Relaxed structures: InP/AlAs on In0.0625Ga0.9375As(001)

Each layer is strained to the substrate's lattice, and an alloy is one quasirandom cell.

A superlattice of the two layers (Al6As6In6P6), relaxed in r2SCAN:
24
Lattice="4.0149 0 0 0 4.0149 0 0 0 35.2901" pbc="T T T"
In 0 0 0.759
P 2.007 0 2.287
In 2.007 2.007 3.817
P 0 2.007 5.346
In 0 0 6.875
P 2.007 0 8.404
In 2.007 2.007 9.932
P 0 2.007 11.462
In 0 0 12.991
P 2.007 0 14.52
In 2.007 2.007 16.048
P 0 2.007 17.595
Al 0 0 18.887
As 2.007 0 20.298
Al 2.007 2.007 21.709
As 0 2.007 23.123
Al 0 0 24.535
As 2.007 0 25.948
Al 2.007 2.007 27.361
As 0 2.007 28.774
Al 0 0 30.187
As 2.007 0 31.6
Al 2.007 2.007 33.014
As 0 2.007 34.404
